Relaxed structures from a DFT study of interstitial F in amorphous Ga2O3

They can include metastable forms and reference structures, such as a clean host or a free molecule. Learned potentials proposed many of the starting structures, and made any amorphous part.

A periodic cell (FGa72O108, charge -1), relaxed in r2SCAN:
181
Lattice="12.7443 0 0 0 12.7443 0 0 0 12.7443" pbc="T T T"
O 3.439 11.132 0.217
Ga 7.894 12.079 0.26
O 4.195 3.873 0.398
O 0.953 12.46 0.534
O 8.924 10.519 0.64
Ga 1.678 10.739 0.646
O 10.908 3.987 0.681
O 9.759 7.704 0.664
O 6.228 11.32 0.71
O 1.65 5.382 0.802
Ga 7.998 7.092 0.767
Ga 11.823 12.397 0.787
O 1.082 2.824 0.882
O 7.753 5.318 0.937
O 5.193 6.349 0.888
Ga 8.709 3.709 1.106
Ga 5.909 4.517 1.053
Ga 5.979 9.533 1.106
Ga 2.069 1.214 1.317
O 12.678 7.529 1.296
O 6.906 2.957 1.427
O 8.379 0.535 1.574
O 11.192 1.187 1.555
Ga 12.097 2.872 1.56
Ga 2.691 3.99 1.56
O 11.553 10.766 1.662
Ga 4.507 11.83 1.66
O 7.064 8.294 1.864
Ga 10.967 7.335 1.957
O 3.083 7.701 2.026
Ga 1.496 6.709 2.129
O 1.5 9.956 2.308
Ga 9.71 10.439 2.344
O 5.407 0.491 2.409
O 3.163 2.444 2.379
O 4.714 10.122 2.44
Ga 6.976 1.448 2.453
O 2.92 12.625 2.579
O 9.363 3.129 2.698
Ga 4.521 6.502 2.68
O 5.583 4.94 2.948
Ga 9.681 1.158 2.962
F 0.839 1.355 2.962
O 2.932 5.323 2.987
Ga 3.141 9.297 2.953
O 10.683 8.87 3.055
O 12.136 3.74 3.219
O 10.454 6.169 3.181
Ga 12.542 10.117 3.154
Ga 4.158 1.392 3.446
O 8.1 10.136 3.528
Ga 10.408 4.401 3.554
O 10.011 11.93 3.576
Ga 6.984 8.62 3.826
O 0.848 6.597 3.902
O 5.294 7.74 3.904
O 0.105 11.766 3.898
O 7.973 1.163 3.991
Ga 1.672 0.03 4.256
O 10.879 1.634 4.344
O 5.663 2.225 4.28
O 8.261 7.325 4.294
Ga 5.609 4.036 4.524
Ga 12.713 2.653 4.637
Ga 9.949 8.053 4.627
Ga 2.152 5.406 4.746
O 2.973 9.06 4.708
Ga 11.656 0.07 4.812
O 12.647 9.291 4.866
Ga 8.947 11.151 4.919
O 3.094 1.272 4.972
O 1.63 3.621 5.034
O 9.372 4.528 5.127
O 0.465 1.036 5.444
Ga 6.816 0.982 5.417
Ga 0.051 7.357 5.404
O 2.571 11.579 5.372
Ga 8.133 5.883 5.51
O 9.921 9.694 5.526
O 3.279 6.645 5.65
Ga 4.456 8.184 5.614
O 6.602 4.971 5.746
O 6.376 9.357 5.737
O 4.197 4.19 5.76
O 10.999 7.06 5.824
O 5.379 12.422 5.773
O 11.878 3.648 6.02
O 7.873 12.104 6.03
Ga 2.974 2.83 6.14
Ga 1.945 9.934 6.067
Ga 11.603 10.156 6.348
O 10.864 11.966 6.28
Ga 3.655 0.019 6.4
O 0.982 5.8 6.454
Ga 6.431 11.059 6.538
Ga 10.136 3.62 6.563
O 1.014 8.236 6.806
O 6.943 2.051 6.917
O 8.446 7.099 6.896
O 5.565 7.209 6.852
Ga 5.076 5.394 7.036
O 3.434 9.241 7.132
O 0.51 10.805 7.102
O 9.763 1.98 7.242
Ga 0.438 4.207 7.179
O 3.993 1.692 7.294
Ga 2.377 6.909 7.287
Ga 7.057 8.283 7.319
Ga 10.697 0.384 7.716
O 1.998 3.336 7.699
Ga 10.183 6.913 7.684
O 9.675 4.935 7.804
O 11.159 8.984 7.762
O 8.145 9.942 7.898
O 2.822 11.993 7.984
Ga 5.442 2.309 8.219
O 3.565 5.74 8.167
O 5.647 10.84 8.204
O 12.402 0.75 8.349
Ga 8.136 1.5 8.252
O 5.72 4.166 8.387
Ga 0.024 8.149 8.449
Ga 3.844 10.475 8.445
Ga 0.94 12.073 8.39
O 11.864 6.526 8.54
O 12.283 3.819 8.744
O 9.23 0.118 8.833
Ga 9.782 9.701 8.937
O 6.381 0.935 9.081
O 1.849 7.357 9.093
O 6.605 8.333 9.207
O 9.523 7.756 9.301
Ga 2.575 3.14 9.449
Ga 8.895 4.45 9.392
O 10.952 11.178 9.403
Ga 7.055 10.149 9.489
O 8.139 2.795 9.618
Ga 12.479 2.179 9.69
O 0.416 9.327 9.77
Ga 11.865 5.288 9.94
O 7.572 5.626 9.864
Ga 3.12 6.164 9.94
O 4.233 2.62 10.012
O 1.511 1.761 10.07
Ga 5.949 4.765 10.14
Ga 7.908 7.397 10.117
O 3.514 9.656 10.073
O 1.02 11.845 10.283
Ga 5.633 0.058 10.459
O 2.221 4.642 10.527
Ga 2.001 8.724 10.543
O 8.728 10.08 10.501
O 3.887 12.232 10.503
O 10.943 1.729 10.626
O 10.206 4.808 10.602
Ga 10.023 12.708 10.578
O 4.869 6.15 10.677
Ga 12.188 10.683 10.733
O 6.138 11.048 10.82
Ga 2.301 0.327 11.01
O 12.505 3.77 11.205
O 12.712 6.44 11.312
Ga 7.511 2.154 11.364
O 8.372 0.25 11.453
O 2.751 7.295 11.517
Ga 4.427 10.524 11.459
O 6.237 3.677 11.573
O 11.198 9.172 11.62
Ga 10.666 3.316 11.707
O 11.248 11.965 11.838
O 5.944 1.181 11.902
Ga 4.554 2.506 11.914
Ga 0.979 4.929 11.929
O 7.841 7.954 11.865
Ga 9.372 9.211 12.077
O 8.918 2.887 12.246
Ga 4.466 7.196 12.201
Ga 12.509 8.05 12.245
O 1.096 9.467 12.167
O 3.085 1.287 12.426
O 5.04 8.943 12.374

A periodic cell (FGa72O108, charge -1), relaxed in HSE06:
181
Lattice="12.7443 0 0 0 12.7443 0 0 0 12.7443" pbc="T T T"
O 3.45 11.13 0.219
Ga 7.903 12.074 0.263
O 4.202 3.86 0.401
O 0.958 12.445 0.55
O 8.934 10.517 0.643
Ga 1.692 10.733 0.645
O 10.912 3.956 0.682
O 9.753 7.7 0.669
O 6.238 11.311 0.713
O 1.649 5.375 0.795
Ga 7.999 7.082 0.765
Ga 11.833 12.387 0.795
O 1.085 2.811 0.897
O 7.735 5.312 0.942
O 5.165 6.342 0.893
Ga 8.685 3.696 1.1
Ga 5.893 4.518 1.082
Ga 5.973 9.527 1.102
Ga 2.078 1.206 1.313
O 12.666 7.513 1.295
O 6.892 2.957 1.437
O 8.375 0.537 1.572
O 11.198 1.17 1.565
Ga 12.099 2.853 1.563
Ga 2.685 3.978 1.55
O 11.557 10.764 1.682
Ga 4.513 11.825 1.667
O 7.056 8.284 1.853
Ga 10.957 7.33 1.963
Ga 1.485 6.694 2.128
O 3.064 7.694 2.053
O 1.508 9.96 2.31
Ga 9.714 10.426 2.346
O 5.409 0.484 2.418
O 3.17 2.438 2.369
O 4.707 10.113 2.429
Ga 6.973 1.441 2.45
O 2.93 12.628 2.581
O 9.353 3.12 2.685
Ga 4.5 6.5 2.682
Ga 9.676 1.152 2.96
F 0.85 1.345 2.963
O 5.56 4.942 2.959
O 2.911 5.315 2.982
Ga 3.139 9.294 2.962
O 10.664 8.858 3.057
O 12.124 3.721 3.222
O 10.441 6.141 3.154
Ga 12.559 10.132 3.16
Ga 4.156 1.392 3.443
Ga 10.398 4.386 3.538
O 8.098 10.113 3.526
O 9.997 11.922 3.57
Ga 6.984 8.601 3.814
O 0.837 6.6 3.904
O 5.289 7.741 3.898
O 0.11 11.771 3.913
O 7.961 1.157 3.988
Ga 1.673 0.041 4.262
O 10.87 1.626 4.339
O 5.657 2.226 4.284
O 8.266 7.326 4.302
Ga 5.612 4.034 4.531
Ga 12.714 2.662 4.644
Ga 9.939 8.08 4.641
Ga 2.137 5.416 4.742
O 2.994 9.089 4.721
Ga 11.659 0.078 4.811
O 12.626 9.293 4.859
Ga 8.931 11.145 4.902
O 3.095 1.283 4.974
O 1.628 3.636 5.052
O 9.381 4.526 5.124
O 0.462 1.049 5.436
Ga 6.81 0.975 5.416
Ga 0.046 7.372 5.402
O 2.565 11.597 5.384
Ga 8.142 5.878 5.507
O 9.921 9.716 5.53
O 3.26 6.658 5.638
Ga 4.459 8.179 5.611
O 6.613 4.966 5.742
O 6.372 9.351 5.745
O 4.205 4.199 5.764
O 10.995 7.079 5.821
O 5.375 12.42 5.78
O 11.886 3.641 6.033
O 7.86 12.088 6.014
Ga 2.983 2.841 6.142
Ga 1.966 9.949 6.087
Ga 11.608 10.166 6.349
O 10.888 11.979 6.286
Ga 3.656 0.03 6.402
O 0.975 5.809 6.458
Ga 6.422 11.051 6.535
Ga 10.143 3.627 6.56
O 5.566 7.201 6.838
O 1.01 8.245 6.801
O 6.941 2.028 6.923
O 8.448 7.095 6.89
Ga 5.081 5.391 7.038
O 3.436 9.25 7.142
O 0.52 10.803 7.11
O 9.763 1.991 7.236
Ga 0.452 4.208 7.176
O 4 1.698 7.289
Ga 2.369 6.913 7.28
Ga 7.058 8.278 7.311
Ga 10.702 0.406 7.707
O 2.01 3.345 7.701
Ga 10.185 6.913 7.68
O 9.683 4.938 7.802
O 11.164 9.002 7.762
O 8.14 9.938 7.904
O 2.824 11.996 7.983
Ga 5.443 2.305 8.226
O 3.57 5.763 8.157
O 5.648 10.84 8.204
Ga 8.143 1.506 8.253
O 12.402 0.749 8.358
O 5.71 4.163 8.389
Ga 0.022 8.161 8.445
Ga 0.942 12.077 8.393
O 11.861 6.54 8.546
Ga 3.847 10.483 8.452
O 12.303 3.828 8.746
O 9.251 0.142 8.836
Ga 9.774 9.698 8.936
O 6.389 0.952 9.102
O 1.854 7.37 9.084
O 6.61 8.323 9.195
O 9.523 7.757 9.286
Ga 8.902 4.455 9.389
O 10.93 11.171 9.429
Ga 2.572 3.145 9.453
Ga 7.05 10.136 9.487
O 8.15 2.802 9.609
Ga 12.481 2.189 9.69
O 0.407 9.319 9.786
Ga 11.868 5.295 9.937
O 7.579 5.628 9.856
Ga 3.126 6.174 9.927
O 4.221 2.611 10.01
O 1.508 1.768 10.067
Ga 5.959 4.77 10.135
Ga 7.916 7.399 10.109
O 3.504 9.671 10.077
O 1.021 11.849 10.279
Ga 5.634 0.055 10.461
O 2.228 4.656 10.516
Ga 2 8.724 10.541
O 8.713 10.046 10.501
O 3.89 12.234 10.504
O 10.956 1.737 10.635
O 10.214 4.805 10.594
Ga 10.036 12.717 10.583
O 4.872 6.146 10.673
Ga 12.179 10.682 10.735
O 6.131 11.044 10.811
Ga 2.308 0.334 10.993
O 12.51 3.793 11.204
Ga 7.509 2.155 11.347
O 12.717 6.456 11.305
O 8.385 0.244 11.459
O 6.233 3.661 11.545
O 2.764 7.298 11.5
Ga 4.427 10.522 11.46
O 11.199 9.177 11.641
Ga 10.668 3.321 11.707
O 11.265 11.973 11.842
O 5.949 1.18 11.896
Ga 4.561 2.503 11.906
Ga 0.986 4.956 11.913
O 7.853 7.932 11.861
Ga 9.37 9.203 12.082
O 8.908 2.898 12.234
Ga 4.473 7.191 12.192
O 1.109 9.454 12.177
Ga 12.511 8.056 12.252
O 3.08 1.286 12.415
O 5.041 8.938 12.371
